Relaxed structures: Zr5C4N

One point defect at a time was put into Zr5C4N: C vacancy (site 1 of 2); Zr vacancy (site 1 of 3). The perfect cell has 30 atoms. Its lattice was held, and the atoms relaxed.

Zr5C4N (C2/m), relaxed in r2SCAN+SOC:
{"group": "C2/m", "cell": {"a": 5.748, "b": 3.319, "c": 13.652, "beta": 98.07}, "sites": [["C", "4i", 0.1017, 0, 0.305], ["C", "4i", 0.2005, 0.5, 0.1014], ["N", "2d", 0, 0.5, 0.5], ["Zr", "2a", 0, 0, 0], ["Zr", "4i", 0.1003, 0.5, 0.8013], ["Zr", "4i", 0.2006, 0, 0.6021]]}

A neutral C vacancy (site 1 of 2) in Zr5C4N (C2/m), 30-atom cell, relaxed in r2SCAN:
29
Lattice="4.9772 -2.8736 -0.0001 0 5.7472 0 -1.6592 0.958 13.5224" pbc="T T T"
Zr 3.318 0 0.006
C 1.651 0.963 1.392
C 0.008 3.836 1.393
C 3.318 3.822 1.393
Zr 0.08 1.869 2.662
Zr 3.318 2.008 2.662
Zr 1.579 4.743 2.662
C 0 0 4.107
C 1.659 2.874 4.107
Zr 1.562 1.014 5.452
Zr 3.318 3.721 5.452
Zr 0.096 3.887 5.452
N 0.01 1.91 6.739
N 3.318 1.926 6.739
N 1.65 4.784 6.739
Zr 3.318 0 8.108
Zr -0.001 0 8.15
Zr 1.658 2.874 8.15
C 3.318 -1.911 9.405
C 1.662 0.956 9.407
C -0.004 3.829 9.405
Zr 1.661 -0.955 10.818
Zr 0.001 1.915 10.818
Zr 3.317 1.913 10.818
C 3.32 -0.001 12.159
C 1.659 2.876 12.159
C -0.002 5.746 12.159
Zr 3.319 -1.916 13.485
Zr 0.001 3.831 13.485

A neutral C vacancy (site 1 of 2) in Zr5C4N (C2/m), 30-atom cell, relaxed in PBEsol (doubtful: it relaxed to a cell whose proportions differ from the given one's by over 8%):
29
Lattice="4.9365 -2.8495 -0.0002 0.0005 5.6999 -0.0002 -1.6462 0.9494 13.395" pbc="T T T"
Zr 3.291 0 0.004
C 1.636 0.956 1.377
C 0.01 3.805 1.378
C 3.292 3.79 1.378
Zr 0.075 1.857 2.642
Zr 3.291 1.986 2.642
Zr 1.571 4.707 2.642
C 0 0 4.061
C 1.645 2.85 4.061
Zr 1.553 1.003 5.407
Zr 3.291 3.695 5.407
Zr 0.091 3.853 5.407
N 0.01 1.894 6.675
N 3.29 1.91 6.674
N 1.637 4.745 6.674
Zr 3.291 0 8.023
Zr -0.001 0 8.065
Zr 1.645 2.85 8.065
C 3.29 -1.896 9.325
C 1.649 0.948 9.326
C -0.004 3.798 9.325
Zr 1.647 -0.948 10.709
Zr 0 1.899 10.709
Zr 3.29 1.898 10.709
C 3.292 -0.001 12.046
C 1.645 2.852 12.047
C -0.002 5.699 12.047
Zr 3.291 -1.901 13.359
Zr 0.001 3.799 13.359

A neutral C vacancy (site 1 of 2) in Zr5C4N (C2/m), 30-atom cell, relaxed in r2SCAN+SOC:
29
Lattice="4.9782 -2.8741 0 0 5.7483 0 -1.6594 0.958 13.5171" pbc="T T T"
Zr 3.319 0 0.006
C 1.651 0.963 1.392
C 0.008 3.837 1.392
C 3.319 3.823 1.392
Zr 0.08 1.87 2.661
Zr 3.319 2.008 2.661
Zr 1.58 4.744 2.661
C 0 0 4.105
C 1.659 2.874 4.105
Zr 1.563 1.014 5.45
Zr 3.318 3.721 5.45
Zr 0.096 3.888 5.45
N 0.01 1.91 6.737
N 3.319 1.927 6.736
N 1.65 4.785 6.736
Zr -0.001 0 8.147
Zr 3.319 0 8.105
Zr 1.659 2.875 8.147
C 3.319 -1.912 9.401
C 1.663 0.956 9.404
C -0.004 3.83 9.401
Zr 1.661 -0.955 10.813
Zr 0.001 1.916 10.813
Zr 3.317 1.913 10.813
C 3.321 -0.001 12.154
C 1.659 2.876 12.155
C -0.002 5.747 12.155
Zr 3.319 -1.917 13.48
Zr 0.001 3.832 13.48

A neutral Zr vacancy (site 1 of 3) in Zr5C4N (C2/m), 30-atom cell, relaxed in r2SCAN:
{"group": "C2/m", "cell": {"a": 5.747, "b": 9.954, "c": 13.657, "beta": 98.06}, "sites": [["C", "4i", 0.1015, 0, 0.3044], ["C", "4i", 0.1792, 0.5, 0.1067], ["C", "8j", 0.1025, 0.3333, 0.3072], ["C", "8j", 0.2137, 0.1782, 0.1066], ["N", "2d", 0, 0.5, 0.5], ["N", "4h", 0, 0.1664, 0.5], ["Zr", "4g", 0, 0.3333, 0], ["Zr", "4i", 0.1078, 0.5, 0.8049], ["Zr", "4i", 0.2031, 0, 0.6024], ["Zr", "8j", 0.0985, 0.1635, 0.8049], ["Zr", "8j", 0.1998, 0.3321, 0.603]]}

A neutral Zr vacancy (site 1 of 3) in Zr5C4N (C2/m), 30-atom cell, relaxed in PBEsol (doubtful: it relaxed to a cell whose proportions differ from the given one's by over 8%):
{"group": "P-1", "cell": {"a": 5.7, "b": 5.7, "c": 13.529, "alpha": 85.98, "beta": 81.92, "gamma": 60.01}, "sites": [["C", "2i", 0.0352, 0.3527, 0.8946], ["C", "2i", 0.101, 0, 0.6971], ["C", "2i", 0.2315, 0.3332, 0.3055], ["C", "2i", 0.3177, 0, 0.1053], ["C", "2i", 0.3879, 0.6473, 0.8946], ["C", "2i", 0.4352, 0.3332, 0.6945], ["N", "1f", 0.5, 0, 0.5], ["N", "2i", 0.1667, 0.6667, 0.5], ["Zr", "2i", 0.0656, 0.672, 0.8032], ["Zr", "2i", 0.1328, 0.3355, 0.6018], ["Zr", "2i", 0.2025, 0, 0.3986], ["Zr", "2i", 0.2624, 0.672, 0.1968], ["Zr", "2i", 0.3333, 0.3334, 0], ["Zr", "2i", 0.3937, 0, 0.8032], ["Zr", "2i", 0.4682, 0.6645, 0.6018]]}

A neutral Zr vacancy (site 1 of 3) in Zr5C4N (C2/m), 30-atom cell, relaxed in r2SCAN+SOC:
{"group": "C2/m", "cell": {"a": 5.748, "b": 9.956, "c": 13.652, "beta": 98.07}, "sites": [["C", "4i", 0.1015, 0, 0.3044], ["C", "4i", 0.1792, 0.5, 0.1067], ["C", "8j", 0.1025, 0.3333, 0.3072], ["C", "8j", 0.2137, 0.1782, 0.1066], ["N", "2d", 0, 0.5, 0.5], ["N", "4h", 0, 0.1664, 0.5], ["Zr", "4g", 0, 0.3333, 0], ["Zr", "4i", 0.1078, 0.5, 0.8049], ["Zr", "4i", 0.2031, 0, 0.6024], ["Zr", "8j", 0.0985, 0.1635, 0.8049], ["Zr", "8j", 0.1998, 0.3321, 0.603]]}
